Relaxed surfaces of Au2Pt2IrRu2 (Pnma)

Miller indices refer to the conventional cell with roughly a = 32.5 Å, b = 2.8 Å, c = 4.8 Å. A slab's termination, or an adsorbate's site, needn't be the most stable one. Unless it was free, the lattice is the bulk crystal's, which may come from another functional.

A (100) slab (8 Au, 4 Ir, 8 Pt and 8 Ru atoms), relaxed in r2SCAN:
28
Lattice="2.771 0 0 0 4.803 0 0 0 43.9512" pbc="T T F"
Au 2.078 4.404 7.15
Au 0.693 2.003 7.174
Pt 2.078 1.208 9.65
Pt 0.693 3.603 9.653
Ir 0.693 0.404 11.896
Ru 2.078 2.809 11.9
Ru 2.078 1.208 13.957
Ru 0.693 3.606 13.952
Ru 0.693 0.406 16.01
Ir 2.078 2.806 16.016
Pt 2.078 1.203 18.257
Pt 0.693 3.611 18.259
Au 0.693 2.001 20.713
Au 2.078 4.405 20.704
Au 0.693 0.398 23.247
Au 2.078 2.802 23.238
Pt 2.078 1.192 25.692
Pt 0.693 3.6 25.694
Ir 0.693 1.997 27.935
Ru 2.078 4.397 27.941
Ru 2.078 1.197 30
Ru 0.693 3.595 29.994
Ru 0.693 1.994 32.051
Ir 2.078 4.399 32.055
Pt 2.078 1.2 34.298
Pt 0.693 3.595 34.301
Au 0.693 0.399 36.802
Au 2.078 2.8 36.777

A (100) slab with F added as an adsorbate (16 Au, 1 F, 8 Ir, 16 Pt and 16 Ru atoms), relaxed in r2SCAN with the first 48 atoms held:
57
Lattice="-5.5419 0 0 -2.771 -4.803 0 0 0 43.9512" pbc="T T F"
Au -4.849 -2.8 5.924
Au -2.078 -2.8 5.924
Au -3.464 -0.399 5.9
Au -0.693 -0.399 5.9
Pt -6.235 -3.595 8.4
Pt -3.464 -3.595 8.4
Pt -4.849 -1.2 8.403
Pt -2.078 -1.2 8.403
Ir -7.62 -4.399 10.646
Ir -4.849 -4.399 10.646
Ru -6.235 -1.994 10.65
Ru -3.464 -1.994 10.65
Ru -6.235 -3.595 12.707
Ru -3.464 -3.595 12.707
Ru -4.849 -1.197 12.702
Ru -2.078 -1.197 12.702
Ru -7.62 -4.397 14.76
Ru -4.849 -4.397 14.76
Ir -6.235 -1.997 14.766
Ir -3.464 -1.997 14.766
Pt -6.235 -3.6 17.007
Pt -3.464 -3.6 17.007
Pt -4.849 -1.192 17.009
Pt -2.078 -1.192 17.009
Au -4.849 -2.802 19.463
Au -2.078 -2.802 19.463
Au -3.464 -0.398 19.454
Au -0.693 -0.398 19.454
Au -7.62 -4.405 21.997
Au -4.849 -4.405 21.997
Au -6.235 -2.001 21.988
Au -3.464 -2.001 21.988
Pt -6.235 -3.611 24.442
Pt -3.464 -3.611 24.442
Pt -4.849 -1.203 24.444
Pt -2.078 -1.203 24.444
Ir -4.849 -2.806 26.685
Ir -2.078 -2.806 26.685
Ru -3.464 -0.406 26.691
Ru -0.693 -0.406 26.691
Ru -6.235 -3.606 28.75
Ru -3.464 -3.606 28.75
Ru -4.849 -1.208 28.744
Ru -2.078 -1.208 28.744
Ru -4.849 -2.809 30.801
Ru -2.078 -2.809 30.801
Ir -3.464 -0.404 30.805
Ir -0.693 -0.404 30.805
Pt -6.232 -3.6 33.013
Pt -3.467 -3.6 33.013
Pt -4.849 -1.207 33.013
Pt -2.078 -1.205 33.066
Au -7.62 -4.381 35.426
Au -4.849 -4.396 35.49
Au -6.253 -1.969 35.458
Au -3.446 -1.969 35.458
F -4.849 -2.67 37.221

A (100) slab with F added as an adsorbate (16 Au, 1 F, 8 Ir, 16 Pt and 16 Ru atoms), relaxed in r2SCAN with the first 48 atoms held:
57
Lattice="-5.5419 0 0 -2.771 -4.803 0 0 0 43.9512" pbc="T T F"
Au -4.849 -2.8 5.924
Au -2.078 -2.8 5.924
Au -3.464 -0.399 5.9
Au -0.693 -0.399 5.9
Pt -6.235 -3.595 8.4
Pt -3.464 -3.595 8.4
Pt -4.849 -1.2 8.403
Pt -2.078 -1.2 8.403
Ir -7.62 -4.399 10.646
Ir -4.849 -4.399 10.646
Ru -6.235 -1.994 10.65
Ru -3.464 -1.994 10.65
Ru -6.235 -3.595 12.707
Ru -3.464 -3.595 12.707
Ru -4.849 -1.197 12.702
Ru -2.078 -1.197 12.702
Ru -7.62 -4.397 14.76
Ru -4.849 -4.397 14.76
Ir -6.235 -1.997 14.766
Ir -3.464 -1.997 14.766
Pt -6.235 -3.6 17.007
Pt -3.464 -3.6 17.007
Pt -4.849 -1.192 17.009
Pt -2.078 -1.192 17.009
Au -4.849 -2.802 19.463
Au -2.078 -2.802 19.463
Au -3.464 -0.398 19.454
Au -0.693 -0.398 19.454
Au -7.62 -4.405 21.997
Au -4.849 -4.405 21.997
Au -6.235 -2.001 21.988
Au -3.464 -2.001 21.988
Pt -6.235 -3.611 24.442
Pt -3.464 -3.611 24.442
Pt -4.849 -1.203 24.444
Pt -2.078 -1.203 24.444
Ir -4.849 -2.806 26.685
Ir -2.078 -2.806 26.685
Ru -3.464 -0.406 26.691
Ru -0.693 -0.406 26.691
Ru -6.235 -3.606 28.75
Ru -3.464 -3.606 28.75
Ru -4.849 -1.208 28.744
Ru -2.078 -1.208 28.744
Ru -4.849 -2.809 30.801
Ru -2.078 -2.809 30.801
Ir -3.464 -0.404 30.805
Ir -0.693 -0.404 30.805
Pt -6.232 -3.607 33.03
Pt -3.466 -3.607 33.03
Pt -4.849 -1.214 33.035
Pt -2.078 -1.211 33.008
Au -6.221 -2.015 35.444
Au -3.477 -2.015 35.444
Au -7.62 -4.41 35.478
Au -4.849 -4.4 35.471
F -2.078 -1.335 37.23
